Relaxed structures from a DFT study of these cases:
- an O vacancy near the interface of amorphous HfO2 on amorphous InGaZn4O7
- an O vacancy with added N near the interface of amorphous HfO2 on amorphous InGaZn4O7

They can include metastable forms and reference structures, such as a clean host or a free molecule. Learned potentials proposed many of the starting structures, and made any amorphous part.

A periodic cell (Ga11Hf40In11NO156Zn44, charge +2, net moment 1 μB), relaxed in r2SCAN:
263
Lattice="11 0 0 0 11 0 0 0 26.5684" pbc="T T T"
O 4.451 8.53 0.045
Zn 9.947 0.729 0.168
O 9.629 9.821 0.202
O 0.192 7.241 0.345
O 3.014 6.401 0.533
In 1.423 2.537 0.837
Zn 7.065 7.04 0.777
O 6.705 8.918 0.891
O 2.003 9.896 1.05
Zn 6.035 1.633 1.328
O 6.101 5.449 1.26
Zn 2.987 8.308 1.386
O 1.29 4.521 1.453
O 5.157 10.878 1.551
In 8.095 10.174 1.777
O 10.706 1.74 1.871
Zn 4.375 5.947 1.949
Zn 3.295 0.019 2.074
Zn 10.695 7.662 2.098
O 7.884 1.211 2.315
N 8.886 8.156 2.314
O 2.546 1.793 2.438
O 5.42 3.06 2.508
Zn 5.513 9.103 2.587
O 8.795 4.114 2.721
Zn 6.824 4.324 2.699
O 8.06 7.152 2.73
Ga 9.216 2.35 2.808
O 4.201 7.735 2.855
Zn 1.48 5.101 3.244
Zn 0.913 1.82 3.645
O 3.462 5.346 3.595
O 0.107 6.494 3.648
In 3.735 3.121 3.669
O 6.946 9.874 3.735
O 3.921 10.57 3.96
O 10.267 9.229 4.146
In 8.966 5.692 4.166
Zn 5.716 0.248 4.372
O 1.71 3.475 4.417
O 9.975 1.897 4.515
O 2.161 8.33 4.545
O 6.997 4.919 4.607
Ga 3.58 6.987 4.621
Ga 0.382 7.946 4.839
Zn 10.194 10.996 4.828
Zn 8.229 8.952 4.854
O 5.007 2.062 5.034
O 1.286 0.34 5.093
Ga 2.703 10.017 5.15
Zn 6.33 3.382 5.49
O 8.296 7.201 5.654
O 5.018 7.39 5.704
O 10.048 4.966 5.849
Zn 1.062 4.663 5.908
Zn 9.566 3.074 6.124
Zn 6.489 6.168 6.113
O 2.395 6.083 6.204
O 8.869 10.407 6.183
O 5.975 10.862 6.403
Ga 1.201 1.387 6.64
O 0.113 7.883 6.647
O 7.759 2.443 6.721
Zn 5.322 8.999 6.733
Zn 4.661 1.328 6.783
O 0.462 3.023 6.938
O 5.335 4.508 6.883
O 3.253 9.491 6.873
Ga 7.641 0.54 6.964
O 2.851 1.149 7.418
In 9.461 6.564 7.351
Zn 10.269 9.571 7.428
Zn 3.693 5.3 7.467
Zn 1.997 7.679 7.564
O 0.08 0.355 7.696
O 7.611 5.547 7.945
O 6.342 8.35 8.322
In 6.57 3.674 8.423
O 5.231 2.035 8.517
Ga 2.655 10.475 8.466
Zn 0.642 3.882 8.746
O 7.691 0.305 8.769
O 10.651 5.539 8.754
O 3.462 6.92 8.826
O 9.382 8.393 8.751
O 1.406 9.136 8.824
O 2.603 4.162 8.865
Zn 3.309 2.373 9.215
Zn 4.638 8.364 9.423
Ga 0.238 0.933 9.456
Zn 5.756 0.553 9.624
In 6.746 6.471 9.601
O 4.203 10.261 9.566
O 2.044 0.788 9.838
In 7.699 9.361 9.791
O 10.725 2.607 9.886
O 5.338 4.918 10.001
In 10.912 8.936 10.324
Zn 8.27 1.393 10.431
O 7.371 3.154 10.405
In 3.279 5.508 10.424
O 10.097 10.88 10.384
Ga 10.278 5.899 10.49
O 6.064 8.015 10.838
O 8.424 6.124 10.888
O 0.556 7.105 11.044
O 6.919 0.003 11.109
O 4.049 2.133 11.05
Zn 5.574 3.377 11.342
In 3.359 0.021 11.502
O 8.921 8.865 11.503
Zn 8.408 4.281 11.668
O 10.417 4.562 11.776
Zn 10.807 2.64 11.851
O 1.614 9.819 11.898
O 2.275 4.602 12.075
O 3.725 6.9 12.065
Zn 2.093 7.971 12.091
Zn 9.339 10.645 12.228
O 9.095 1.636 12.284
Zn 2.757 2.685 12.471
Ga 5.172 7.982 12.536
O 4.703 9.76 12.545
Zn 8.255 7.386 12.552
Zn 6.36 10.79 12.948
O 5.149 4.039 13.123
Zn 0.582 5.524 13.073
O 1.009 1.818 13.152
O 6.489 7.044 13.449
O 3.737 0.976 13.456
Zn 3.533 5.198 13.522
O 8.177 4.133 13.595
Zn 1.029 10.834 13.558
O 1.375 7.253 13.723
O 6.553 1.627 13.765
O 10.201 10.032 13.849
Ga 8.275 2.296 13.853
O 9.543 6.696 13.857
Zn 6.451 5.074 14.065
Zn 10.704 8.178 14.301
O 7.155 9.611 14.289
O 2.998 3.254 14.449
Zn 4.052 10.355 14.644
Hf 4.848 2.268 14.674
O 10.997 4.361 14.677
O 4.477 8.376 14.758
O 2.077 9.992 15
Hf 1.168 2.805 15.086
O 9.307 1.528 15.16
Hf 9.291 5.309 15.338
O 3.153 5.918 15.294
Hf 2.537 7.847 15.373
Hf 8.738 10.363 15.37
Hf 6.487 7.891 15.535
O 7.289 5.954 15.645
O 5.258 3.872 15.917
O 4.778 0.758 16.05
O 0.617 7.916 16.11
O 8.459 8.381 16.109
O 8.255 3.796 16.241
O 0.847 1.283 16.275
O 7.549 0.472 16.575
O 10.279 10.031 16.585
O 1.975 3.529 16.854
Hf 3.542 4.801 16.943
O 5.307 6.55 16.987
Hf 1.304 10.38 17.002
O 9.81 6.044 17.139
O 5.86 9.092 17.062
Hf 8.795 2.08 17.199
O 2.851 8.801 17.201
Hf 6.665 4.716 17.38
Hf 10.093 8.056 17.419
Hf 5.848 0.06 17.697
O 10.296 3.513 18.055
Hf 4.415 7.92 18.21
O 10.138 1.021 18.344
O 7.274 2.831 18.301
O 2.976 6.201 18.271
O 2.056 0.582 18.412
Hf 0.991 2.278 18.384
O 4.913 4.242 18.414
O 0.321 9.383 18.639
O 7.704 5.831 18.771
O 8.763 8.657 18.897
O 7.468 0.213 19.038
O 4.641 9.88 18.996
O 5.118 1.465 19.218
Hf 9.605 5.097 19.167
O 2.284 3.72 19.336
O 0.329 6.814 19.328
Hf 9.369 10.588 19.556
O 5.657 7.399 19.787
Hf 4.204 3.209 19.996
Hf 1.879 5.631 20.021
Hf 7.683 7.633 20.232
Hf 7.186 1.944 20.285
Hf 1.134 8.743 20.337
O 8.62 3.621 20.358
O 0.58 2.02 20.467
O 2.842 7.564 20.474
Hf 4.345 10.929 20.622
O 10.923 4.632 20.739
O 8.949 1.07 20.872
O 9.054 6.422 20.926
O 10.942 10.369 21.027
O 5.896 3.387 21.079
O 2.42 10.194 21.077
O 3.373 1.673 21.172
O 3.63 4.997 21.153
O 8.4 9.498 21.286
O 6.15 0.478 21.436
Hf 9.97 2.704 21.518
Hf 4.728 7.333 21.626
Hf 1.59 0.901 21.826
O 4.772 9.373 21.909
O 0.159 8.066 22.026
O 6.773 7.939 22.112
O 1.421 5.861 22.264
Hf 10.251 5.786 22.424
O 5.801 5.864 22.624
O 7.853 2.496 22.68
Hf 9.869 9.943 22.748
Hf 6.632 9.984 22.7
O 10.804 1.134 22.943
O 1.838 3.053 22.922
Hf 6.556 4.042 22.922
Hf 2.986 4.614 23.051
O 10.336 3.844 23.207
O 3.549 7.159 23.26
O 8.341 5.445 23.39
Hf 1.483 7.573 23.518
O 4.653 3.466 23.609
O 8.299 10.884 23.598
O 8.906 8.312 23.738
O 2.285 0.643 23.844
Hf 7.192 7.051 24.022
O 5.736 0.531 24.188
O 0.227 9.443 24.335
O 10.969 6.599 24.411
Hf 0.549 2.404 24.457
O 6.13 8.845 24.484
Hf 7.621 1.488 24.642
Hf 4.019 1.819 24.776
O 2.458 5.632 24.762
O 7.231 3.576 24.95
Zn 9.15 4.126 24.892
O 2.374 8.431 25.097
O 9.486 1.955 25.25
O 5.727 6.097 25.234
Hf 3.992 7.096 25.373
O 2.398 2.868 25.539
Hf 9.867 8.211 25.574
Hf 1.913 10.35 25.575
O 10.981 4.032 25.725
O 3.76 0.079 25.864
O 8.303 6.984 25.853
O 0.762 0.969 26.039
Hf 5.62 10.14 26.085
Zn 5.883 4.302 26.219
O 5.145 2.502 26.263
Hf 1.144 5.581 26.318
O 7.25 0.434 26.38

A periodic cell (Ga11Hf40In11NO156Zn44, charge +1), relaxed in r2SCAN:
263
Lattice="11 0 0 0 11 0 0 0 26.5684" pbc="T T T"
O 3.171 6.278 0.481
In 1.531 2.604 0.844
O 6.919 9.02 0.809
N 9.784 9.605 0.869
Zn 7.434 7.074 1.1
O 0.695 7.192 1.085
O 1.902 10.073 1.163
O 6.234 5.571 1.27
Zn 2.492 8.175 1.282
Zn 0.123 10.955 1.337
O 1.365 4.532 1.419
O 5.307 0.031 1.493
Zn 5.741 1.941 1.504
In 7.935 10.675 1.716
Zn 4.443 5.943 1.928
Zn 10.203 7.957 1.973
Zn 3.355 0.061 2.064
O 10.863 1.741 2.093
O 7.719 1.637 2.268
Zn 5.525 9.125 2.401
O 2.651 1.859 2.464
O 5.265 3.44 2.554
O 4.14 7.863 2.643
O 8.887 4.222 2.677
Zn 6.912 4.411 2.706
O 8.518 7.309 2.729
Ga 9.269 2.466 2.819
Zn 1.444 5.284 3.142
O 6.997 9.951 3.541
O 3.421 5.524 3.607
Zn 0.979 1.919 3.743
In 3.667 3.292 3.789
O 0.099 6.419 3.878
O 10.266 9.235 3.901
O 3.962 10.552 3.906
In 9.02 5.768 4.152
Zn 5.722 0.226 4.386
O 1.674 3.601 4.422
Ga 3.672 7.22 4.398
Zn 8.256 8.746 4.446
O 9.876 1.907 4.537
O 2.17 8.4 4.542
O 7.041 4.916 4.615
Zn 10.143 10.983 4.745
Ga 0.378 7.985 4.774
O 4.988 2.086 5.002
O 1.269 0.363 5.076
Ga 2.724 10.083 5.14
Zn 6.323 3.399 5.486
O 5.046 7.485 5.571
O 8.216 7.245 5.656
Zn 0.906 4.755 5.881
O 9.913 4.96 5.928
Zn 6.462 6.19 6.07
O 8.85 10.421 6.084
Zn 9.495 3.073 6.151
O 5.981 10.88 6.35
O 2.204 6.055 6.442
O 0.011 7.986 6.571
Ga 1.16 1.389 6.654
O 7.7 2.442 6.743
Zn 5.328 9.012 6.744
Zn 4.64 1.328 6.76
O 3.337 9.623 6.837
Ga 7.648 0.527 6.934
O 0.401 3.013 6.915
O 5.306 4.552 6.868
In 9.408 6.602 7.334
O 2.824 1.197 7.417
Zn 10.141 9.596 7.367
Zn 3.63 5.273 7.471
O 0.091 0.303 7.701
Zn 1.829 7.545 7.661
O 7.586 5.55 7.972
O 6.312 8.355 8.331
In 6.545 3.678 8.418
Ga 2.656 10.463 8.444
O 5.215 2.033 8.493
O 7.681 0.276 8.743
Zn 0.628 3.923 8.693
O 10.682 5.622 8.735
O 9.369 8.413 8.759
O 1.463 9.075 8.826
O 2.587 4.135 8.92
O 3.482 6.893 8.884
Zn 3.293 2.35 9.217
Ga 0.231 0.94 9.439
Zn 4.609 8.362 9.441
Zn 5.729 0.564 9.623
In 6.716 6.467 9.616
O 4.189 10.258 9.582
O 2.029 0.752 9.832
O 10.689 2.617 9.811
In 7.682 9.354 9.804
O 5.347 4.883 10.041
In 10.938 8.954 10.307
Zn 8.264 1.356 10.425
O 7.37 3.121 10.401
O 10.098 10.89 10.384
In 3.293 5.494 10.456
Ga 10.273 5.927 10.476
O 8.419 6.126 10.888
O 6.045 8.008 10.853
O 4.078 2.075 11.04
O 0.529 7.126 11.084
O 6.889 10.996 11.095
Zn 5.582 3.336 11.362
O 8.923 8.881 11.51
In 3.327 10.97 11.522
Zn 8.412 4.268 11.636
O 10.414 4.559 11.731
Zn 10.784 2.635 11.768
O 1.584 9.786 11.933
O 2.286 4.576 12.086
O 3.716 6.867 12.125
Zn 2.068 7.943 12.172
O 9.093 1.605 12.288
Zn 9.42 10.633 12.252
Zn 2.763 2.655 12.409
Zn 8.291 7.392 12.552
Ga 5.172 7.938 12.569
O 4.702 9.722 12.594
Zn 6.378 10.759 12.944
O 1.024 1.812 12.981
Zn 0.585 5.437 13.066
O 5.152 3.991 13.162
O 6.538 7.024 13.434
O 3.72 0.929 13.466
O 8.183 4.101 13.569
Zn 3.509 5.127 13.585
Zn 1.051 10.852 13.692
O 6.551 1.595 13.784
O 1.394 7.112 13.784
Ga 8.276 2.266 13.856
O 9.543 6.67 13.881
O 10.207 9.977 13.893
Zn 6.477 5.078 13.983
Zn 10.751 8.122 14.309
O 7.143 9.585 14.313
O 2.971 3.199 14.416
O 10.947 4.264 14.639
Zn 4.083 10.255 14.611
Hf 4.823 2.211 14.679
O 4.518 8.22 14.765
O 2.184 9.726 14.897
Hf 1.145 2.68 14.975
O 9.31 1.516 15.182
Hf 9.284 5.25 15.319
O 3.144 5.752 15.408
Hf 2.587 7.703 15.426
Hf 8.731 10.318 15.385
O 7.261 5.888 15.619
Hf 6.492 7.837 15.563
O 0.978 0.864 15.653
O 4.774 0.675 16.043
O 5.158 3.758 16.026
O 0.643 7.952 16.147
O 8.458 8.336 16.13
O 8.212 3.758 16.241
O 7.527 0.459 16.563
O 10.229 9.993 16.657
O 1.861 3.28 16.809
Hf 1.306 10.249 16.867
Hf 3.425 4.591 17.055
O 9.814 6 17.115
O 5.392 6.55 17.056
O 5.863 9.073 17.084
Hf 8.745 2.06 17.211
O 2.889 8.74 17.21
Hf 6.623 4.716 17.377
Hf 10.099 8.002 17.448
Hf 5.837 0.03 17.694
O 10.28 3.493 18.072
O 1.966 0.612 18.157
Hf 4.428 7.881 18.25
O 10.175 1.022 18.288
O 7.274 2.853 18.346
O 2.973 6.157 18.253
Hf 0.945 2.261 18.492
O 4.912 4.242 18.479
O 0.356 9.34 18.646
O 7.72 5.83 18.789
O 8.783 8.624 18.929
O 7.517 0.239 19.019
O 4.649 9.864 19.032
O 5.131 1.44 19.246
O 2.351 3.734 19.214
Hf 9.626 5.082 19.187
O 0.319 6.764 19.291
Hf 9.406 10.576 19.525
O 5.659 7.39 19.848
Hf 4.226 3.187 20.049
Hf 1.896 5.617 20.029
Hf 7.694 7.563 20.23
Hf 7.245 1.949 20.302
Hf 1.153 8.722 20.346
O 8.668 3.615 20.406
O 2.887 7.538 20.446
O 0.666 1.978 20.505
O 0.001 4.603 20.721
Hf 4.399 10.929 20.658
O 9.024 1.081 20.846
O 9.056 6.373 20.963
O 2.461 10.181 21.045
O 10.965 10.342 20.994
O 5.931 3.376 21.091
O 3.38 1.649 21.203
O 3.589 4.907 21.196
O 8.404 9.515 21.278
O 6.226 0.488 21.469
Hf 10.059 2.711 21.54
Hf 4.705 7.357 21.683
Hf 1.62 0.835 21.937
O 4.883 9.4 21.943
O 0.11 7.973 21.978
O 1.488 5.904 22.242
O 6.799 7.894 22.152
Hf 10.33 5.821 22.47
O 5.74 5.842 22.616
Hf 6.785 9.944 22.631
O 7.832 2.454 22.696
Hf 9.984 9.86 22.733
O 1.746 3.001 22.904
Hf 6.51 4.027 22.944
O 10.811 1.15 22.962
Hf 2.883 4.537 23.093
O 10.349 3.886 23.201
O 8.33 5.42 23.436
O 3.566 7.503 23.362
O 4.617 3.447 23.598
Hf 1.456 7.633 23.619
O 8.929 8.364 23.742
O 8.42 10.803 23.731
O 0.766 9.645 23.756
O 2.394 0.688 23.886
Hf 7.227 6.978 24.022
O 5.718 0.633 24.332
O 0.02 6.511 24.382
Hf 7.744 1.563 24.603
Hf 0.462 2.458 24.553
O 6.473 9.018 24.574
O 2.489 5.692 24.718
Hf 4.01 1.862 24.833
Zn 9.167 4.202 24.929
O 7.173 3.585 24.959
O 9.501 2.139 25.16
O 5.71 6.131 25.178
Hf 3.991 7.122 25.405
O 2.116 8.299 25.449
O 2.376 2.949 25.483
Hf 1.779 10.375 25.468
Hf 8.459 9.21 25.629
O 10.982 4.141 25.78
O 8.197 7.212 25.872
O 3.646 0.14 25.958
O 10.402 9.67 26.038
O 0.763 1.013 26.146
Hf 5.518 10.274 26.064
O 7.519 0.141 26.178
Zn 5.914 4.411 26.25
O 5.088 2.618 26.365
Hf 1.138 5.747 26.35
O 4.47 8.652 26.528

A periodic cell (Ga11Hf40In11NO156Zn44, net moment 1 μB), relaxed in r2SCAN:
263
Lattice="11 0 0 0 11 0 0 0 26.5684" pbc="T T T"
O 4.477 8.616 0.042
O 2.978 6.498 0.645
O 10.974 7.149 0.562
N 9.568 9.635 0.766
In 1.316 2.53 0.923
O 6.822 9.021 0.944
Zn 7.356 7.142 1.112
O 2.073 9.973 1.065
O 6.172 5.6 1.285
Zn 2.996 8.363 1.444
Zn 5.798 1.891 1.462
O 1.326 4.531 1.479
O 5.243 0.011 1.563
In 7.917 10.639 1.759
Zn 4.402 5.937 1.986
Zn 3.336 0.099 2.092
O 10.717 1.813 2.089
Zn 10.065 8.116 2.109
O 7.641 1.583 2.426
O 2.556 1.837 2.494
O 5.224 3.404 2.512
Zn 5.558 9.149 2.537
O 8.796 4.236 2.693
Zn 6.831 4.426 2.726
O 8.398 7.338 2.796
Ga 9.19 2.48 2.855
O 4.273 7.793 2.864
Zn 1.401 5.218 3.234
O 3.381 5.461 3.632
Zn 0.872 1.871 3.706
In 3.628 3.23 3.749
O 0.06 6.522 3.683
O 7.004 9.993 3.651
O 10.235 9.217 3.905
O 3.936 10.591 3.962
In 8.989 5.787 4.133
Zn 5.717 0.293 4.373
O 1.636 3.55 4.448
O 2.161 8.386 4.526
Zn 8.202 8.76 4.534
O 9.836 1.909 4.586
O 7.018 4.936 4.643
Ga 3.591 7.08 4.597
Zn 10.101 10.982 4.715
Ga 0.371 7.982 4.752
O 4.978 2.107 5.008
O 1.22 0.334 5.085
Ga 2.692 10.069 5.148
Zn 6.312 3.409 5.492
O 8.227 7.237 5.7
O 5.005 7.418 5.719
Zn 0.982 4.732 5.923
O 9.985 4.997 5.88
Zn 9.504 3.112 6.149
Zn 6.48 6.182 6.128
O 8.847 10.397 6.098
O 2.326 6.123 6.286
O 5.96 10.887 6.375
Ga 1.138 1.392 6.634
O 0.057 7.975 6.561
Zn 5.326 9.024 6.749
Zn 4.636 1.35 6.761
O 7.704 2.452 6.755
Ga 7.648 0.526 6.93
O 0.419 3.034 6.941
O 5.303 4.527 6.899
O 3.262 9.535 6.858
In 9.436 6.604 7.338
O 2.813 1.168 7.385
Zn 10.173 9.596 7.366
Zn 3.661 5.324 7.484
Zn 1.947 7.679 7.555
O 0.059 0.335 7.7
O 7.595 5.548 7.976
O 6.322 8.368 8.34
In 6.553 3.669 8.426
O 5.198 2.035 8.503
Ga 2.645 10.489 8.45
O 7.681 0.285 8.742
Zn 0.622 3.908 8.732
O 10.671 5.598 8.732
O 9.384 8.414 8.751
O 1.435 9.119 8.819
O 2.584 4.168 8.898
O 3.47 6.92 8.852
Zn 3.292 2.378 9.215
Ga 0.22 0.946 9.441
Zn 4.618 8.374 9.453
Zn 5.734 0.562 9.616
In 6.719 6.476 9.619
O 4.179 10.27 9.577
O 2.025 0.795 9.823
O 10.655 2.615 9.823
In 7.69 9.362 9.8
O 5.337 4.903 10.042
In 10.938 8.96 10.309
Zn 8.265 1.356 10.437
O 7.357 3.12 10.405
O 10.092 10.897 10.392
In 3.283 5.526 10.455
Ga 10.276 5.932 10.472
O 8.423 6.127 10.877
O 6.043 8.018 10.857
O 4.063 2.103 11.039
O 6.888 0 11.092
O 0.537 7.128 11.066
Zn 5.566 3.354 11.366
O 8.934 8.883 11.499
In 3.328 10.993 11.523
Zn 8.414 4.266 11.624
O 10.414 4.558 11.717
Zn 10.759 2.63 11.786
O 1.583 9.802 11.913
O 2.287 4.597 12.081
O 3.71 6.906 12.086
Zn 2.059 7.962 12.17
O 9.077 1.592 12.308
Zn 9.424 10.627 12.269
Zn 2.732 2.666 12.401
Zn 8.307 7.396 12.54
Ga 5.163 7.956 12.589
O 4.717 9.752 12.584
O 1.013 1.815 12.972
Zn 6.393 10.78 12.952
Zn 0.572 5.435 13.065
O 5.133 4.006 13.169
O 6.56 7.025 13.402
O 3.708 0.944 13.457
O 8.173 4.089 13.545
Zn 3.471 5.106 13.626
Zn 1.056 10.856 13.692
O 6.541 1.613 13.795
O 9.563 6.648 13.847
O 1.405 7.1 13.77
Ga 8.275 2.26 13.888
O 10.224 9.952 13.896
Zn 6.476 5.086 13.951
Zn 10.754 8.095 14.336
O 7.193 9.584 14.282
O 2.94 3.201 14.397
O 10.937 4.243 14.613
Zn 4.083 10.263 14.592
Hf 4.801 2.236 14.678
O 4.542 8.194 14.694
O 2.199 9.706 14.865
Hf 1.13 2.667 14.999
O 9.348 1.52 15.193
Hf 9.271 5.227 15.291
Hf 2.606 7.702 15.401
Hf 8.777 10.286 15.402
O 3.12 5.742 15.451
Hf 6.543 7.835 15.517
O 0.988 0.821 15.598
O 7.259 5.87 15.586
O 4.768 0.68 16.015
O 5.098 3.753 16.052
O 0.67 7.927 16.145
O 8.497 8.312 16.104
O 8.195 3.727 16.21
O 7.553 0.452 16.534
O 10.259 9.962 16.697
O 1.847 3.284 16.819
Hf 1.327 10.237 16.87
O 5.409 6.571 17.009
O 5.895 9.104 16.993
Hf 3.394 4.615 17.137
O 9.797 5.976 17.055
Hf 8.754 2.054 17.228
O 2.944 8.761 17.158
Hf 6.618 4.712 17.365
Hf 10.167 7.947 17.499
Hf 5.857 0.065 17.651
O 1.962 0.667 18.072
O 10.273 3.476 18.065
Hf 4.501 7.928 18.173
O 10.186 1.009 18.308
O 7.279 2.88 18.339
O 2.991 6.228 18.329
Hf 0.935 2.265 18.536
O 4.91 4.273 18.509
O 7.713 5.82 18.725
O 0.455 9.26 18.665
O 8.784 8.637 18.906
O 7.505 0.309 18.992
O 4.771 9.874 18.979
O 5.095 1.5 19.208
O 2.341 3.791 19.219
Hf 9.602 5.084 19.158
O 0.197 6.627 19.165
Hf 9.352 10.583 19.548
O 5.644 7.394 19.821
Hf 4.21 3.234 20.102
Hf 1.838 5.67 20.057
Hf 7.244 2.007 20.312
Hf 7.686 7.636 20.258
O 8.677 3.627 20.416
Hf 1.168 8.901 20.479
O 2.452 10.425 20.535
O 0.712 1.981 20.555
O 2.742 7.564 20.642
Hf 4.421 10.991 20.571
O 8.999 1.123 20.837
O 10.969 4.631 20.766
O 8.986 6.354 20.924
O 10.844 10.386 20.997
O 5.93 3.433 21.112
O 3.588 4.994 21.18
O 3.433 1.68 21.302
O 8.373 9.508 21.274
O 6.224 0.518 21.43
Hf 10.068 2.705 21.56
Hf 4.719 7.381 21.655
O 4.753 9.435 21.893
Hf 1.67 0.724 21.964
O 10.921 7.902 22.003
O 6.752 7.959 22.133
O 1.427 5.898 22.325
Hf 10.246 5.86 22.437
O 5.769 5.887 22.617
O 7.849 2.517 22.689
O 1.509 9.631 22.713
Hf 6.693 10.008 22.669
Hf 9.972 9.865 22.82
O 10.871 1.148 22.956
O 1.867 3.149 23.032
Hf 6.575 4.095 22.96
Hf 2.999 4.689 23.131
O 10.345 3.862 23.246
O 3.58 7.226 23.347
O 8.326 5.49 23.425
Hf 1.561 7.735 23.394
O 8.35 10.887 23.55
O 4.686 3.513 23.661
O 8.896 8.276 23.769
O 2.315 0.81 23.978
Hf 7.153 7.088 24.08
O 5.783 0.594 24.234
Hf 0.597 2.424 24.51
O 0.012 6.709 24.464
O 6.18 8.921 24.481
Hf 7.67 1.525 24.58
O 10.842 9.742 24.78
Hf 4.022 1.918 24.858
Zn 9.189 4.165 24.91
O 2.511 5.593 24.894
O 7.291 3.603 24.983
O 9.549 1.873 25.208
O 5.642 6.117 25.211
O 2.173 8.389 25.217
Hf 3.932 7.122 25.452
Hf 9.887 8.063 25.602
Hf 1.956 10.382 25.602
O 2.398 2.853 25.679
O 10.98 4.067 25.77
O 3.819 0.121 25.88
O 8.216 7.003 25.907
O 0.747 0.948 26.135
Hf 5.676 10.198 26.057
Zn 9.932 0.219 26.213
O 7.386 0.406 26.325
O 5.184 2.624 26.322
Zn 5.969 4.424 26.255
Hf 1.108 5.654 26.409
